Relaxed point defects in MgCdSe2 (I-42d)

Each is one defect in a periodic cell, named by the atoms that it adds and removes. Nearby atoms may have rearranged, and its site needn't be the most stable one. Unless it was free, the lattice is the bulk crystal's, which may come from another functional.

Cd in place of one Se atom (Cd13Mg12Se23, charge +4), relaxed in r2SCAN+rVV10:
48
Lattice="3.0031 -9.0092 -6.0222 3.0031 9.0092 -6.0222 9.0092 -3.0031 6.0222" pbc="T T T"
Mg 6.019 -3.216 -9.164
Cd 5.889 -0.066 -8.895
Cd 9.466 -0.347 -8.632
Mg 5.629 3.563 -8.625
Se 4.485 -4.45 -7.589
Se 7.441 -1.608 -7.513
Se 4.505 1.576 -7.506
Cd 6.366 -5.682 -6.351
Mg 3.084 -2.94 -6.096
Mg 9.098 -3.07 -5.898
Cd 6.065 0.07 -5.664
Se 10.412 -1.367 -4.598
Se 4.519 4.414 -4.575
Se 7.572 -4.454 -4.451
Se 13.547 -4.513 -4.537
Se 4.403 -1.488 -4.508
Se 7.701 1.588 -4.45
Mg 9.042 -6.009 -3.063
Cd 6.023 -2.868 -2.985
Cd 11.696 -2.943 -3.039
Mg 3.009 0.041 -3.021
Mg 9.07 0.053 -2.962
Cd 6.057 2.99 -2.965
Se 10.454 -10.53 -1.586
Se 10.654 1.503 -1.569
Se 7.54 -7.357 -1.502
Se 10.491 -4.603 -1.512
Se 4.605 -4.524 -1.499
Se 1.591 -1.477 -1.546
Se 7.554 -1.353 -1.512
Se 4.545 1.394 -1.505
Se 7.521 4.674 -1.533
Mg 11.619 5.582 -0.546
Cd 8.839 2.825 -0.253
Cd 8.975 -3.001 -0.057
Cd 9.06 -8.944 -0.026
Mg 6.038 -5.969 0.007
Cd 3.047 -3.019 0.021
Mg 6.082 0.04 0.012
Mg 11.882 0.062 0.097
Se 10.674 -7.474 1.387
Se 4.588 -1.464 1.436
Se 7.446 -4.472 1.475
Se 10.59 -1.567 1.459
Se 7.491 1.517 1.515
Cd 9.092 -5.936 2.836
Mg 6.009 -2.977 2.899
Cd 9.054 -0.071 2.934

Cd in place of one Se atom (Cd13Mg12Se23, charge -2), relaxed in r2SCAN+rVV10:
48
Lattice="3.0031 -9.0092 -6.0222 3.0031 9.0092 -6.0222 9.0092 -3.0031 6.0222" pbc="T T T"
Mg 6.033 -2.956 -9.152
Cd 8.443 0.554 -8.522
Se 4.466 -4.267 -7.672
Se 4.673 1.616 -7.651
Se 7.473 -1.746 -7.427
Cd 5.973 -0.053 -6.051
Mg 3.091 2.96 -6.139
Mg 3.049 -3.004 -5.985
Mg 9.126 -3.023 -6.024
Cd 5.535 -5.478 -5.433
Cd 4.649 -8.018 -5.087
Se 13.487 -4.575 -4.633
Se 4.435 4.477 -4.578
Se 10.503 -1.479 -4.521
Se 7.549 1.496 -4.527
Se 7.802 -4.358 -4.364
Se 4.434 -1.474 -4.435
Mg 3.665 -6.149 -3.103
Mg 8.974 -0.033 -3.051
Cd 12.091 -2.984 -3
Mg 9.092 -5.978 -2.917
Cd 6.084 -2.954 -2.937
Mg 2.986 0.058 -2.935
Cd 5.865 2.893 -2.947
Se 1.473 -1.663 -1.782
Se 10.437 -10.657 -1.707
Se 10.519 1.363 -1.574
Se 7.499 4.531 -1.596
Se 4.589 -4.467 -1.368
Se 10.573 -4.503 -1.421
Se 7.47 -1.293 -1.399
Se 7.703 -7.406 -1.34
Se 4.267 1.571 -1.333
Mg 11.823 5.673 -0.398
Cd 8.929 2.889 -0.075
Cd 9.192 -9.084 0.01
Mg 6.058 -6.014 0.015
Cd 8.982 -2.955 0.032
Cd 2.987 -2.875 0.045
Mg 5.796 0.065 0.05
Se 10.866 -7.739 1.511
Se 7.443 -4.505 1.536
Se 10.644 -1.463 1.469
Se 7.373 1.48 1.512
Se 4.323 -1.279 1.64
Cd 9.06 -6.286 2.755
Mg 5.828 -2.952 2.832
Cd 9.043 0.02 3.009

Cd in place of one Se atom (Cd13Mg12Se23, charge -4), loosely relaxed in r2SCAN+rVV10:
48
Lattice="3.0031 -9.0092 -6.0222 3.0031 9.0092 -6.0222 9.0092 -3.0031 6.0222" pbc="T T T"
Mg 5.977 -2.946 -9.056
Cd 8.632 0.331 -8.855
Se 4.412 -4.263 -7.574
Se 7.485 -1.745 -7.368
Se 4.672 1.734 -7.333
Cd 6.003 -0.055 -5.993
Cd 12.137 -0.105 -5.988
Mg 9.003 2.877 -6.022
Mg 9.127 -3.02 -5.923
Mg 2.985 2.944 -5.947
Cd 5.909 6.035 -5.93
Cd 5.48 -5.642 -5.401
Cd 4.195 -7.887 -4.913
Se 13.421 -4.814 -4.671
Se 7.704 -4.42 -4.361
Se 10.61 -1.61 -4.427
Se 4.399 -1.459 -4.391
Se 7.621 1.414 -4.426
Se 4.388 4.457 -4.432
Cd 13.535 -2.108 -3.947
Cd 11.938 2.766 -3.151
Mg 8.81 5.916 -3.157
Mg 3.383 -6.008 -3.039
Mg 9.057 -0.183 -3.032
Cd 6.041 -2.966 -2.924
Mg 2.94 0.052 -2.876
Cd 5.863 2.797 -2.924
Mg 9.102 -5.905 -2.817
Se 1.454 -1.683 -1.715
Se 10.636 -4.362 -1.537
Se 10.474 1.282 -1.507
Se 7.432 4.482 -1.536
Se 7.649 -7.454 -1.39
Se 7.46 -1.342 -1.368
Se 4.573 -4.494 -1.336
Se 4.248 1.542 -1.29
Mg 11.726 5.578 -0.366
Cd 8.797 2.753 -0.056
Mg 11.941 -5.864 -0.005
Cd 8.989 -3.093 0.003
Mg 5.766 0.005 0.069
Se 10.708 -7.528 1.495
Se 7.365 -4.584 1.507
Se 4.392 -1.46 1.623
Se 10.514 -1.516 1.574
Se 7.261 1.423 1.601
Cd 8.983 0.02 3.123
Se 7.348 -1.719 4.289

Cd in place of one Se atom (Cd13Mg12Se23, charge +3, atomic moments summing to 0.4 μB), relaxed in r2SCAN+rVV10:
48
Lattice="3.0031 -9.0092 -6.0222 3.0031 9.0092 -6.0222 9.0092 -3.0031 6.0222" pbc="T T T"
Cd 6.326 0.282 -9.295
Mg 5.972 -3.147 -9.092
Cd 9.278 -0.216 -8.779
Mg 5.745 3.382 -8.741
Se 4.456 -4.467 -7.551
Se 7.399 -1.617 -7.505
Se 4.526 1.486 -7.549
Cd 6.359 -5.691 -6.331
Mg 3.046 -2.96 -6.051
Mg 9.055 -3.008 -5.957
Cd 6.021 5.988 -5.99
Cd 6.027 0.017 -5.79
Se 7.592 -4.453 -4.453
Se 13.578 -4.469 -4.48
Se 4.396 -1.503 -4.486
Se 10.413 -1.422 -4.538
Se 7.648 1.538 -4.481
Se 4.469 4.456 -4.527
Mg 9.03 -6.026 -3.039
Cd 11.788 -3.003 -3.014
Cd 6.011 -2.907 -2.978
Mg 2.994 0.038 -3.025
Mg 9.041 0.043 -2.962
Cd 6.058 2.998 -2.989
Se 10.463 -10.532 -1.577
Se 7.518 -7.388 -1.495
Se 10.474 -4.619 -1.49
Se 4.573 -4.542 -1.477
Se 1.57 -1.466 -1.539
Se 7.533 -1.376 -1.499
Se 4.537 1.398 -1.514
Se 10.616 1.471 -1.536
Se 7.514 4.642 -1.504
Mg 11.701 5.684 -0.427
Cd 8.94 2.916 -0.14
Cd 9.014 -8.991 -0.006
Mg 6.028 -5.988 0.025
Cd 8.981 -3.001 -0.031
Mg 6.065 0.037 0.013
Mg 11.987 0.019 0.028
Se 10.625 -7.498 1.423
Se 10.61 -1.537 1.446
Se 7.43 -4.473 1.497
Se 4.577 -1.467 1.454
Se 7.481 1.525 1.508
Cd 9.05 -5.966 2.896
Mg 5.983 -2.984 2.945
Cd 9.045 -0.06 2.922

Cd in place of one Se atom (Cd13Mg12Se23, charge -3, atomic moments summing to 0.4 μB), relaxed in r2SCAN+rVV10:
48
Lattice="3.0031 -9.0092 -6.0222 3.0031 9.0092 -6.0222 9.0092 -3.0031 6.0222" pbc="T T T"
Mg 5.993 -2.974 -9.016
Cd 8.478 0.683 -8.663
Mg 6.181 2.91 -8.645
Se 4.478 -4.358 -7.538
Se 7.536 -1.691 -7.432
Se 4.472 1.579 -7.227
Cd 6.008 -0.135 -5.969
Mg 9.06 2.973 -5.984
Mg 9.074 -3.062 -5.947
Cd 12.101 -0.056 -5.946
Cd 5.917 6.157 -5.888
Cd 5.766 -6.127 -5.848
Cd 3.922 -7.659 -4.744
Se 13.419 -4.865 -4.639
Se 7.619 -4.562 -4.48
Se 7.659 1.401 -4.507
Se 4.411 4.489 -4.464
Se 4.399 -1.561 -4.419
Se 10.592 -1.644 -4.444
Cd 13.343 -2.228 -3.826
Mg 8.774 6.064 -3.162
Cd 6.004 2.893 -3.055
Cd 6.05 -3.07 -2.987
Mg 9.078 -0.168 -3.04
Mg 2.98 0.023 -2.977
Mg 9.124 -5.911 -2.899
Se 10.341 -10.661 -1.672
Se 1.454 -1.541 -1.644
Se 10.509 1.334 -1.566
Se 7.472 4.522 -1.559
Se 10.681 -4.455 -1.549
Se 4.48 1.444 -1.5
Se 7.692 -7.366 -1.359
Se 7.494 -1.429 -1.447
Se 4.549 -4.438 -1.267
Mg 11.661 5.621 -0.292
Cd 8.813 2.747 -0.104
Mg 11.95 -5.988 0.002
Cd 9.056 -3.116 -0.047
Mg 5.849 -0.076 0.033
Mg 11.922 0.013 0.114
Se 7.382 -4.47 1.547
Se 7.292 1.401 1.546
Se 10.738 -7.601 1.608
Se 10.499 -1.513 1.572
Se 4.311 -1.277 1.658
Cd 9 -6.121 2.861
Cd 8.973 0.028 3.11

One interstitial Mg atom (Cd32Mg33Se64, charge +2), relaxed in r2SCAN+rVV10:
129
Lattice="12.0123 12.0123 0 -12.0123 12.0123 0 0 12.0123 12.0444" pbc="T T T"
Cd 2.958 9.029 0.006
Cd 3.038 14.988 0.008
Mg -3.009 18.014 0.052
Se -1.422 4.504 1.496
Se -4.591 7.507 1.503
Se 1.408 7.509 1.502
Se -7.434 10.509 1.508
Se -1.427 10.509 1.488
Se 4.586 10.505 1.49
Se -10.594 13.511 1.512
Se -4.62 13.472 1.546
Se 1.412 13.518 1.496
Se 7.425 13.513 1.494
Se -7.476 16.497 1.52
Se 4.591 16.515 1.497
Se -1.475 16.558 1.461
Se -4.54 19.474 1.463
Se 1.459 19.538 1.526
Se -1.397 22.561 1.536
Mg -0.009 3.008 3.001
Cd -3.006 6.002 2.993
Cd 2.962 6.012 3.02
Mg -6.006 9.005 3.003
Mg -0.011 9.013 3.001
Mg 5.971 9.042 3.031
Cd -2.99 11.968 3.028
Cd 3 12.008 3.012
Cd 8.99 12.046 3.026
Mg -6.044 15.007 3.011
Mg 0.023 14.981 3.035
Mg 6.008 15.013 3.001
Cd 3.038 18.006 3.02
Mg 0.024 21.03 3.011
Cd 2.999 24.02 3.01
Cd -3.007 18.013 3.282
Se -1.509 7.59 4.502
Se -4.518 10.426 4.517
Se 1.497 10.426 4.509
Se -7.518 13.586 4.514
Se -1.515 13.601 4.505
Se 4.502 13.597 4.508
Se -10.515 16.425 4.515
Se 1.489 16.445 4.498
Se 7.51 16.431 4.502
Se -7.504 19.59 4.499
Se 4.502 19.608 4.515
Se -4.5 22.432 4.502
Se 1.502 22.446 4.514
Se -1.495 25.606 4.514
Se -4.559 16.4 4.559
Se -1.46 19.633 4.557
Cd -0.003 6.01 5.978
Mg -3.007 9.009 5.994
Mg 3.006 9.011 6.009
Cd -6.013 12.01 6.014
Cd 0.004 12.015 6.008
Cd 5.991 12 6.005
Mg -9.01 15.011 6.015
Mg -3.005 14.997 6.044
Mg 2.994 15.016 6.007
Mg 9.011 15.014 5.993
Cd 6 18.005 5.978
Mg -3.009 21.04 6.043
Mg 3 21.027 6.015
Cd -0.003 24.017 6.013
Cd -6.036 18.035 6.061
Cd 0.018 17.995 6.058
Se -1.602 10.514 7.519
Se -4.438 13.508 7.521
Se 1.581 13.514 7.517
Se -7.594 16.502 7.527
Se -1.592 16.513 7.525
Se 4.417 16.536 7.521
Se -10.431 19.497 7.515
Se -4.423 19.523 7.521
Se 1.579 19.533 7.518
Se 7.56 19.534 7.491
Se -7.594 22.522 7.524
Se -1.577 22.526 7.525
Se 4.413 22.532 7.514
Se -4.411 25.519 7.511
Se 1.587 25.514 7.506
Se -1.559 28.511 7.497
Cd 0.085 9.097 8.933
Cd 5.912 14.913 8.929
Mg 9.004 18.016 8.874
Mg -3.005 12.039 9.021
Mg 2.998 12.013 9.024
Cd -5.999 15.017 9.036
Cd -0.006 15.008 9.024
Mg -8.986 18.014 9.023
Mg -3.007 18.019 9.033
Mg 2.969 18.023 9.021
Cd -6.006 21.021 9.025
Cd -0.011 21.013 9.034
Cd 5.976 21.018 8.993
Mg -3.012 23.997 9.021
Mg 2.999 24.025 9.025
Cd 0.027 27.02 8.993
Se -1.506 13.432 10.533
Se -4.505 16.597 10.533
Se 1.486 16.599 10.525
Se -7.5 19.435 10.526
Se -1.507 19.438 10.532
Se 4.455 19.479 10.508
Se -4.508 22.601 10.535
Se 1.494 22.608 10.521
Se 7.463 22.626 10.492
Se -1.465 25.42 10.491
Se 4.504 25.439 10.523
Se 1.542 28.568 10.509
Se -10.51 22.601 10.555
Se -7.517 25.444 10.557
Se -4.497 28.63 10.564
Se -1.52 31.426 10.564
Mg 0.004 12.042 12.037
Cd -3.004 15.021 12.038
Cd 2.954 15.01 12.032
Mg -5.999 18.018 12.038
Mg -0.011 18.02 12.037
Mg 5.803 18.018 12.027
Cd -8.973 21.018 12.033
Cd -3.011 21.007 12.037
Cd 9.022 21.249 12.023
Mg -6.017 23.993 12.039
Mg 0.01 24.005 12.042
Mg 5.991 24.045 12.043
Cd -3.027 26.788 12.025
Mg 0.194 30.03 12.03

One interstitial Cd atom (Cd33Mg32Se64, charge +2), relaxed in r2SCAN+rVV10:
129
Lattice="12.0123 12.0123 0 -12.0123 12.0123 0 0 12.0123 12.0444" pbc="T T T"
Cd 2.96 9.023 -0.001
Cd 3.041 14.995 0
Cd -3.009 18.016 0.042
Se -1.42 4.505 1.493
Se -4.587 7.506 1.5
Se 1.412 7.507 1.497
Se -7.427 10.51 1.509
Se -1.425 10.505 1.485
Se 4.581 10.509 1.479
Se -10.591 13.51 1.513
Se -4.624 13.472 1.542
Se 1.421 13.516 1.485
Se 7.43 13.519 1.492
Se -7.468 16.493 1.516
Se -1.414 16.51 1.489
Se 4.592 16.517 1.492
Se -4.598 19.523 1.496
Se 1.458 19.541 1.521
Se -1.385 22.562 1.534
Mg -0.007 3.01 2.997
Cd -3.003 6.001 2.989
Cd 2.964 6.008 3.011
Mg -6.002 9.002 3
Mg -0.005 9.012 2.996
Cd -9.007 12.009 3.008
Cd -2.991 11.964 3.018
Cd 3.001 12.009 2.999
Cd 8.997 12.051 3.016
Mg -6.044 15.002 3.014
Mg 6.006 15.014 2.996
Cd 3.041 18.009 3.012
Mg 0.036 21.038 3.013
Mg 5.943 9.078 3.058
Mg 0.054 14.948 3.059
Cd -3.002 18.017 3.268
Se -1.504 7.588 4.497
Se -4.514 10.425 4.512
Se 1.503 10.43 4.499
Se -7.513 13.586 4.518
Se -1.519 13.592 4.503
Se 4.501 13.591 4.499
Se -10.511 16.424 4.51
Se 7.51 16.432 4.496
Se 1.495 16.451 4.496
Se -7.504 19.582 4.497
Se 4.504 19.607 4.511
Se -4.49 22.44 4.5
Se 1.509 22.448 4.517
Se -1.491 25.605 4.509
Se -4.551 16.395 4.55
Se -1.456 19.642 4.55
Cd -0.004 6.003 5.973
Mg -3 9.009 5.986
Mg 3.014 9.014 5.995
Cd -6.007 12.008 6.014
Cd 0.01 12.016 5.992
Cd 5.99 11.996 5.989
Mg -9.007 15.014 6.014
Mg -2.995 15 6.043
Mg 2.99 15.011 5.993
Mg 9.009 15.013 5.982
Cd 6.005 18.009 5.974
Mg -3.009 21.041 6.043
Mg 3.004 21.024 6.014
Cd 0 24.02 6.013
Cd -6.026 18.031 6.055
Cd 0.018 17.998 6.053
Se -1.597 10.522 7.507
Se -4.433 13.512 7.516
Se 1.579 13.513 7.508
Se -7.584 16.503 7.521
Se -1.586 16.516 7.524
Se 4.411 16.536 7.504
Se -10.417 19.493 7.497
Se -4.42 19.521 7.518
Se 1.579 19.53 7.513
Se 7.564 19.538 7.488
Se -7.588 22.52 7.515
Se -1.571 22.522 7.522
Se 4.413 22.535 7.512
Se -4.407 25.507 7.495
Se 1.593 25.513 7.505
Se -1.56 28.505 7.493
Cd 0.144 9.148 8.878
Cd 5.86 14.853 8.871
Mg 9.006 18.015 8.867
Mg -2.996 12.047 9.014
Mg 2.999 12.011 9.009
Cd -5.995 15.018 9.033
Cd -0.001 15.01 9.018
Mg -8.975 18.017 9.017
Mg -3.005 18.019 9.031
Mg 2.967 18.019 9.015
Cd -6.004 21.018 9.02
Cd -0.007 21.009 9.032
Cd 5.976 21.026 8.989
Mg -3.011 23.989 9.014
Mg 3.002 24.025 9.027
Cd 0.032 27.013 8.99
Se -1.501 13.439 10.529
Se -4.502 16.598 10.53
Se 1.489 16.596 10.524
Se -7.496 19.437 10.525
Se -1.504 19.436 10.529
Se 4.457 19.476 10.499
Se -4.505 22.594 10.529
Se 1.495 22.605 10.517
Se 7.466 22.636 10.484
Se -1.462 25.412 10.484
Se 4.51 25.443 10.518
Se -4.546 28.589 10.504
Se 1.546 28.572 10.5
Se -1.465 31.466 10.502
Se -10.495 22.608 10.557
Se -7.527 25.432 10.558
Mg 0.008 12.049 12.031
Cd -3.001 15.025 12.034
Cd 2.955 15.011 12.032
Mg -5.995 18.018 12.035
Mg -0.009 18.019 12.034
Mg 5.803 18.014 12.019
Cd -8.964 21.016 12.035
Cd -3.007 21.002 12.034
Cd 9.032 21.252 12.014
Mg -6.013 23.986 12.032
Mg 0.013 23.999 12.041
Mg 5.993 24.052 12.042
Cd -3.032 26.788 12.014
Mg 0.198 30.035 12.02

One Cd vacancy (Cd31Mg32Se64, charge -2), relaxed in r2SCAN+rVV10:
127
Lattice="12.0123 12.0123 0 -12.0123 12.0123 0 0 12.0123 12.0444" pbc="T T T"
Mg -6.009 12.008 0
Cd -9.03 14.993 0.026
Cd 9.004 15.016 0.021
Cd -2.982 21.041 0.025
Cd 3.009 21.021 0.022
Mg 0.002 24.03 0.032
Se -1.404 4.499 1.508
Se -4.582 7.509 1.509
Se 1.428 7.511 1.505
Se -7.441 10.535 1.515
Se -1.417 10.513 1.49
Se 4.587 10.508 1.496
Se -10.591 13.51 1.534
Se -4.585 13.521 1.503
Se 1.422 13.516 1.498
Se 7.437 13.497 1.517
Se -7.424 16.52 1.498
Se -1.425 16.518 1.499
Se 4.582 16.518 1.501
Se -4.586 19.522 1.505
Se 1.405 19.53 1.513
Se -1.42 22.534 1.525
Mg -0.003 9.008 3.002
Cd -3.008 12.004 2.999
Cd 3.015 12.019 3.002
Mg -6.024 15.006 3.018
Mg 0.004 15.024 3.003
Mg 6.022 15.017 3.004
Cd -9.02 18 3.025
Cd -2.986 18.038 3.026
Cd 3.004 18.038 3.008
Cd 9.011 17.995 3.011
Mg -5.989 21.039 3.019
Mg 5.988 21.027 3.003
Mg 0.069 21.103 3.086
Cd 2.89 23.921 3.125
Cd -2.895 24.127 3.119
Mg -0.07 26.955 3.09
Se -1.496 7.584 4.516
Se -4.51 10.432 4.515
Se 1.505 10.432 4.512
Se -7.529 13.594 4.498
Se -1.502 13.596 4.511
Se 4.513 13.596 4.519
Se -10.506 16.422 4.517
Se -4.505 16.436 4.508
Se 1.498 16.445 4.517
Se 7.516 16.425 4.529
Se -7.505 19.607 4.51
Se -1.503 19.621 4.516
Se 4.497 19.612 4.528
Se -4.482 22.448 4.498
Se 1.354 22.551 4.663
Se -1.361 25.501 4.654
Mg -3.004 9.007 6.015
Cd 0 12.011 6.02
Mg -3.007 15.023 6.023
Mg 3.008 15.025 6.017
Cd -6.003 18.02 6.029
Cd 6.006 18.016 6.01
Cd 0.006 18.065 6.025
Mg -9 21.023 6.025
Mg 2.914 21.094 5.956
Cd -5.958 24.019 6.016
Cd 5.96 24.029 6.01
Mg -2.91 26.96 5.959
Cd -0.005 29.987 6.026
Mg -2.927 21.119 6.08
Mg 2.936 26.943 6.081
Se -1.467 22.668 7.383
Se 1.48 25.385 7.378
Se -1.581 10.511 7.53
Se -4.43 13.511 7.517
Se 1.583 13.518 7.525
Se -7.596 16.513 7.513
Se -1.581 16.527 7.524
Se 4.423 16.519 7.535
Se -10.429 19.517 7.52
Se -4.409 19.534 7.506
Se 1.582 19.542 7.537
Se 7.593 19.52 7.526
Se -7.579 22.531 7.527
Se 4.409 22.52 7.522
Se -4.402 25.53 7.522
Se -1.577 28.511 7.542
Cd -0.101 21.126 8.918
Mg 2.928 24.094 8.948
Cd 0.104 26.916 8.913
Mg -3.009 12.02 9.035
Cd -0.005 15.024 9.038
Mg -3.003 18.039 9.034
Mg 2.99 18.038 9.021
Cd -5.981 21.022 9.031
Cd 5.989 21.034 9.013
Mg -9.004 24.025 9.037
Mg -2.921 23.956 8.952
Cd -5.983 27.011 9.015
Cd 5.986 27.025 9.028
Mg -2.99 30.017 9.021
Mg 3.002 30.018 9.035
Cd 0.009 33.025 9.04
Se -1.502 13.435 10.543
Se -4.505 16.596 10.533
Se 1.508 16.6 10.54
Se -7.506 19.445 10.534
Se 4.508 19.438 10.538
Se -1.481 19.451 10.524
Se -10.509 22.607 10.545
Se -4.494 22.622 10.53
Se 1.497 22.604 10.507
Se 7.509 22.6 10.536
Se -1.491 25.448 10.509
Se 4.498 25.43 10.527
Se -7.507 25.453 10.538
Se -4.503 28.613 10.538
Se 1.483 28.599 10.521
Se -1.506 31.453 10.54
Mg -6.004 18.021 12.042
Mg -0.004 18.025 12.042
Mg 6.009 18.022 12.042
Cd -3.003 21.014 12.019
Cd 2.983 21.041 12.013
Mg 0.005 24.028 12.004
Mg 6.011 24.034 12.041
Cd -2.981 27.005 12.014
Cd 3.002 27.031 12.015
Mg 0.01 30.029 12.039
